Relaxed point defects in Ga2AsP (P-4m2)

Each is one defect in a periodic cell, named by the atoms that it adds and removes. Nearby atoms may have rearranged, and its site needn't be the most stable one. Unless it was free, the lattice is the bulk crystal's, which may come from another functional.

One interstitial O atom (As12Ga24OP12, charge -2), relaxed in r2SCAN:
49
Lattice="-3.9287 -7.8574 -5.559 3.9287 -7.8574 5.559 -7.8574 3.9287 5.559" pbc="T T T"
Ga -3.901 -6.145 -3.954
O -3.891 -7.858 -2.8
P -5.967 -5.813 -2.802
Ga -5.602 -7.872 -1.643
Ga -2.203 -7.851 -1.641
Ga -1.885 -11.821 -1.434
Ga -5.9 -3.913 -1.439
Ga -1.883 -3.871 -1.412
As -7.715 -7.873 -0.107
As -0.097 -7.848 -0.064
As -3.911 -11.761 -0.034
As -3.912 -3.957 -0.022
As -7.859 -3.923 0.006
As 0.026 -11.892 0.058
As -3.905 -7.853 0.123
Ga 0.027 -5.867 1.347
Ga 0.008 -9.831 1.351
Ga -7.788 -5.957 1.382
Ga -3.937 -1.998 1.412
Ga -7.825 -1.936 1.427
Ga -3.896 -9.827 1.467
Ga -3.895 -5.881 1.49
Ga 0.043 -1.707 1.602
P -5.872 -9.823 2.757
P -1.921 -9.824 2.78
P -9.688 -5.986 2.764
P -5.866 -5.884 2.793
P -1.903 -5.894 2.771
P -2.017 -2.066 2.754
P -5.877 -1.962 2.774
P -9.722 -1.847 2.789
Ga 1.978 -7.849 4.025
Ga -5.87 -11.793 4.054
Ga -5.911 -7.863 4.126
Ga -1.922 -7.854 4.093
Ga -1.973 -3.956 4.118
Ga -5.943 -3.922 4.14
Ga -5.859 -0.003 4.151
As -3.895 -7.851 5.521
As 0.043 -7.866 5.537
As -3.939 -3.932 5.556
As -7.805 0.118 5.609
Ga -0.013 -5.87 6.946
Ga -3.91 -1.927 6.95
Ga -3.928 -5.896 6.983
P -5.903 -5.89 8.296
P -1.951 -5.914 8.303
P -5.885 -1.955 8.29
As -3.914 -3.926 10.966

One interstitial O atom (As12Ga24OP12), loosely relaxed in r2SCAN:
49
Lattice="-3.9287 -7.8574 -5.559 3.9287 -7.8574 5.559 -7.8574 3.9287 5.559" pbc="T T T"
P -5.961 -5.891 -2.744
Ga -2.042 -11.731 -1.517
Ga -5.868 -7.866 -1.417
Ga -1.903 -7.883 -1.367
Ga -5.899 -3.916 -1.412
Ga -1.907 -3.908 -1.362
As -0.115 -11.719 -0.102
As -3.934 -11.785 0.018
As -3.903 -7.853 0.024
As -3.912 -3.936 0.019
As -7.805 -7.85 0.06
As -7.832 -3.906 0.069
Ga -0.395 -13.748 1.153
Ga -0.034 -9.86 1.445
Ga -0.004 -5.888 1.446
Ga -3.822 -1.966 1.445
Ga 0.027 -1.917 1.441
Ga -3.941 -9.819 1.456
Ga -7.801 -5.881 1.484
Ga -3.918 -5.892 1.466
Ga -7.594 -1.969 1.546
O -10.4 -1.944 1.682
P 1.926 -9.881 2.76
P -5.889 -9.821 2.817
P -1.979 -9.821 2.801
P -5.852 -5.902 2.845
P -1.957 -5.896 2.803
P 1.94 -5.888 2.777
P -9.811 -5.834 2.754
P -1.898 -1.967 2.805
P -5.69 -1.969 2.867
P -9.462 -1.965 2.963
Ga 1.889 -7.904 4.039
Ga -1.989 -7.859 4.148
Ga -1.961 -3.935 4.144
Ga -5.887 -11.758 4.178
Ga -5.898 -7.885 4.186
Ga -5.836 -3.944 4.179
Ga -5.83 0.01 4.176
As 3.825 -7.917 5.452
As -3.921 -7.889 5.63
As -0.007 -7.862 5.568
As -7.811 -3.946 5.611
As -3.894 -3.942 5.624
As -7.803 0.025 5.609
Ga -3.924 -5.914 7.045
Ga -0.05 -5.898 7.014
Ga -3.927 -1.965 7.038
P -1.968 -5.889 8.399

One interstitial O atom (As12Ga24OP12, charge +2), loosely relaxed in r2SCAN:
49
Lattice="-3.9287 -7.8574 -5.559 3.9287 -7.8574 5.559 -7.8574 3.9287 5.559" pbc="T T T"
O -3.847 -7.818 -4.422
Ga -3.888 -6.013 -3.573
P -1.876 -9.861 -2.651
P -5.975 -5.893 -2.621
P -1.828 -5.866 -2.581
Ga -1.946 -11.933 -1.469
Ga -1.928 -7.886 -1.357
Ga -5.926 -7.874 -1.332
Ga -5.915 -3.917 -1.326
Ga -1.969 -3.873 -1.31
As -3.857 -11.825 -0.016
As -7.888 -7.847 0.05
As -3.903 -7.827 0.013
As 0.02 -3.687 0.034
As -7.905 -3.915 0.074
As -3.945 -3.926 0.086
Ga -3.823 -9.826 1.325
Ga -0.056 -5.749 1.37
Ga -7.856 -5.903 1.478
Ga -3.939 -5.91 1.5
Ga -3.918 -1.962 1.496
Ga -7.842 -1.94 1.476
Ga 0.016 -9.493 1.699
Ga 0.041 -1.854 1.692
P -5.775 -9.841 2.6
P -1.971 -9.849 2.822
P -5.912 -5.943 2.837
P -1.95 -5.886 2.784
P -5.89 -1.959 2.821
P -1.98 -1.946 2.87
Ga -5.69 -11.774 3.918
Ga 1.789 -7.825 3.955
Ga -5.804 -7.991 4.053
Ga -1.938 -7.837 4.136
Ga -5.853 -3.953 4.12
Ga -1.916 -3.945 4.134
Ga -5.888 0.017 4.139
As -7.833 -11.201 4.938
As -7.792 -8.736 5.351
As -3.891 -3.947 5.538
As -3.91 -7.877 5.562
As 0.029 -7.88 5.582
As -7.816 -3.872 5.569
Ga -3.883 -5.895 6.95
Ga -3.909 -1.988 6.94
Ga 0.044 -5.904 6.982
P -5.944 -1.972 8.179
P -5.842 -5.945 8.328
P -1.928 -5.929 8.297

One interstitial O atom (As12Ga24OP12, charge -1, atomic moments summing to 0.6 μB), loosely relaxed in r2SCAN:
49
Lattice="-3.9287 -7.8574 -5.559 3.9287 -7.8574 5.559 -7.8574 3.9287 5.559" pbc="T T T"
Ga -3.899 -6.147 -3.92
O -3.889 -7.855 -2.827
P -5.968 -5.804 -2.79
Ga -5.611 -7.868 -1.641
Ga -2.202 -7.852 -1.63
Ga -1.918 -11.839 -1.442
Ga -5.899 -3.906 -1.424
Ga -1.906 -3.856 -1.413
As -7.717 -7.872 -0.102
As -0.097 -7.85 -0.08
As -3.914 -11.766 -0.029
As -3.914 -3.953 -0.011
As -7.859 -3.923 0.015
As -3.911 -7.854 0.114
Ga -0.003 -9.827 1.394
Ga -7.789 -5.96 1.383
Ga 0.007 -5.868 1.387
Ga -3.933 -1.991 1.413
Ga -7.818 -1.932 1.428
Ga -3.891 -9.827 1.457
Ga -3.901 -5.885 1.484
Ga 0.041 -1.709 1.63
P -5.868 -9.825 2.742
P -1.933 -9.823 2.792
P -9.686 -5.99 2.771
P -5.871 -5.885 2.793
P -1.923 -5.895 2.782
P -2.02 -2.066 2.767
P -5.876 -1.963 2.778
P -9.712 -1.844 2.795
Ga -5.84 -11.79 4.036
Ga 1.961 -7.851 4.022
Ga -5.885 -7.876 4.107
Ga -1.921 -7.853 4.101
Ga -1.973 -3.959 4.126
Ga -5.93 -3.925 4.139
Ga -5.834 0.008 4.135
As -3.895 -7.851 5.523
As 0.044 -7.865 5.54
As -7.832 -7.948 5.575
As -3.937 -3.932 5.557
As -7.803 0.104 5.575
Ga -0.005 -5.874 6.945
Ga -3.91 -1.929 6.944
Ga -3.92 -5.896 6.977
P -5.895 -5.89 8.29
P -1.946 -5.912 8.296
P -5.888 -1.961 8.282
As -3.902 -3.928 10.931

One interstitial O atom (As12Ga24OP12, charge +1, atomic moments summing to 0.6 μB), loosely relaxed in r2SCAN:
49
Lattice="-3.9287 -7.8574 -5.559 3.9287 -7.8574 5.559 -7.8574 3.9287 5.559" pbc="T T T"
P -5.982 -5.892 -2.745
Ga -2.04 -11.74 -1.504
Ga -5.884 -7.87 -1.42
Ga -5.9 -3.914 -1.419
Ga -1.924 -7.909 -1.334
Ga -1.926 -3.879 -1.331
As -0.093 -11.719 -0.116
As -3.937 -11.781 0.011
As -3.924 -7.849 0.019
As -3.923 -3.938 0.019
As -7.814 -7.849 0.064
As -7.83 -3.907 0.066
Ga -0.414 -13.742 1.176
Ga -3.823 -1.963 1.441
Ga -0.04 -9.875 1.466
Ga -3.942 -9.822 1.453
Ga -7.792 -5.88 1.481
Ga -3.919 -5.893 1.469
Ga -0.005 -5.891 1.463
Ga -7.581 -1.97 1.539
Ga 0.022 -1.905 1.46
O -10.414 -1.946 1.711
P -9.804 -5.834 2.748
P 1.932 -9.88 2.754
P -5.885 -9.824 2.815
P -1.985 -9.818 2.796
P -5.852 -5.906 2.843
P -1.961 -5.894 2.798
P 1.952 -5.889 2.772
P -1.904 -1.971 2.8
P -5.687 -1.97 2.866
P -9.449 -1.963 2.964
Ga -1.986 -7.856 4.141
Ga 1.888 -7.889 4.057
Ga -1.963 -3.936 4.142
Ga -5.875 -11.759 4.169
Ga -5.876 -7.888 4.174
Ga -5.822 -3.949 4.168
Ga -5.821 0.013 4.162
As 3.84 -7.913 5.447
As -3.914 -7.888 5.629
As -0.012 -7.866 5.564
As -7.805 -3.943 5.589
As -3.894 -3.944 5.627
As -7.8 0.014 5.588
Ga -3.917 -5.913 7.046
Ga -0.059 -5.896 7.002
Ga -3.917 -1.965 7.037
P -1.968 -5.885 8.394
